Relaxed surfaces of Y5HfN5 (C2/m)

Miller indices refer to the conventional cell with roughly a = 10.8 Å, b = 4.8 Å, c = 6.8 Å, beta = 108.5°. A slab's termination, or an adsorbate's site, needn't be the most stable one. Unless it was free, the lattice is the bulk crystal's, which may come from another functional.

A (010) slab (5 Hf, 25 N and 25 Y atoms), relaxed in r2SCAN:
55
Lattice="6.8329 0 0 -3.3843 10.2486 0 0 0 24.9637" pbc="T T F"
Y 0 0 7.502
Y 3.473 3.305 7.644
Y -0.024 6.944 7.644
N 1.801 1.58 7.724
N 5.054 1.625 7.703
Y -0.079 3.333 7.708
Y 3.527 6.915 7.708
N -1.606 8.624 7.703
N 1.648 8.669 7.724
N -1.692 5.124 7.827
Hf 3.416 0 7.947
N 3.416 0 10.041
N -0.064 3.48 9.993
N 3.502 3.485 10.011
Hf -1.692 5.124 10.02
Y 1.724 5.124 10.045
N -0.053 6.764 10.011
N 3.512 6.769 9.993
Y 5.097 1.746 10.106
Y 1.753 1.812 10.095
Y 1.695 8.437 10.095
Y -1.649 8.502 10.106
Y 0 0 12.482
Hf 3.416 0 12.482
N 1.795 1.631 12.482
N 5.053 1.64 12.482
Y -0.061 3.354 12.482
Y 3.48 3.393 12.482
N -1.692 5.124 12.482
Y -0.032 6.856 12.482
Y 3.51 6.895 12.482
N -1.605 8.609 12.482
N 1.654 8.618 12.482
N 3.416 0 14.923
Y 5.097 1.746 14.858
Y 1.753 1.812 14.869
Hf -1.692 5.124 14.944
Y 1.724 5.124 14.919
Y 1.695 8.437 14.869
Y -1.649 8.502 14.858
N -0.064 3.48 14.97
N 3.502 3.485 14.953
N -0.053 6.764 14.953
N 3.512 6.769 14.97
Hf 3.416 0 17.016
N -1.692 5.124 17.137
N 1.801 1.58 17.24
N 1.648 8.669 17.24
N 5.054 1.625 17.261
Y -0.079 3.333 17.256
Y 3.473 3.305 17.32
Y -0.024 6.944 17.32
Y 3.527 6.915 17.256
N -1.606 8.624 17.261
Y 0 0 17.461

A (20-1) slab (3 Hf, 15 N and 15 Y atoms), relaxed in r2SCAN with the first 11 atoms held:
33
Lattice="4.8319 0 0 2.4159 7.2357 0 0 0 27.6151" pbc="T T F"
Y 2.416 4.829 12.489
N 4.832 0.115 12.59
N 2.416 2.412 12.598
Hf 4.832 2.412 12.598
N 4.832 4.709 12.605
Y 4.832 7.231 12.706
N 4.832 2.417 14.908
Y 4.832 0.061 15.035
Y 2.416 2.351 14.999
Y 4.832 4.824 15.017
N 4.832 7.231 15.126
Y 4.832 7.163 7.541
N 2.416 7.055 7.745
Y 4.832 2.485 7.799
N 2.416 2.61 7.759
N 4.832 4.857 7.828
Hf 2.416 4.838 7.975
N 2.416 4.839 10.048
Y 4.832 0.043 10.171
Y 2.416 2.429 10.183
N 4.832 2.409 10.217
Y 4.832 4.766 10.207
Y 4.832 2.421 17.325
Hf 2.416 0.003 17.42
N 0 0 17.474
N 2.416 2.296 17.488
Y 2.416 4.805 17.493
N 4.832 4.935 17.468
N 2.416 0 19.662
Y 2.416 2.381 19.8
N 2.416 4.839 19.799
Y 4.832 4.92 19.81
Y 2.416 7.163 19.781

A (001) slab (4 Hf, 20 N and 20 Y atoms), relaxed in r2SCAN:
44
Lattice="5.9218 0 0 -1.9793 8.8229 0 0 0 28.2521" pbc="T T F"
Y 5.721 0.095 7.784
Y 4.945 3.254 8.836
Y 0.878 7.339 8.79
N 4.096 0.872 8.924
N -0.002 5.288 9.091
N -1.077 8.413 9.731
Y 2.081 1.795 9.764
N 2.992 3.961 9.94
Y 3.921 6.118 9.857
N 0.041 2.725 10.837
Hf 4.9 0.404 10.906
Hf 0.986 4.823 10.905
N 1.934 7.069 10.851
N 3.044 1.272 11.883
Y -0.049 7.962 11.876
Y 3.953 3.528 11.961
N -0.927 5.714 11.963
N 5.858 0.036 12.932
Y 1.082 2.16 12.972
N 1.922 4.429 12.975
Y 3.038 6.58 13.016
Y 3.918 0.856 14.113
Y -0.004 5.333 14.139
Y -1.104 8.432 15.236
N 1.992 1.761 15.278
Y 2.832 4.029 15.281
N 3.978 6.154 15.32
N 4.841 0.476 16.289
Y -0.039 2.661 16.291
N 0.87 4.917 16.369
Y 1.984 7.051 16.376
Hf 2.928 1.366 17.347
Hf -0.986 5.785 17.346
N 3.873 3.465 17.415
N 0.001 7.944 17.402
N 0.922 2.229 18.313
Y -0.007 0.072 18.395
Y 1.833 4.395 18.488
N 3.011 6.599 18.521
N 3.916 0.902 19.162
N -0.182 5.317 19.329
Y 4.891 2.936 19.416
Y 1.056 7.674 19.462
Y 4.115 6.094 20.469
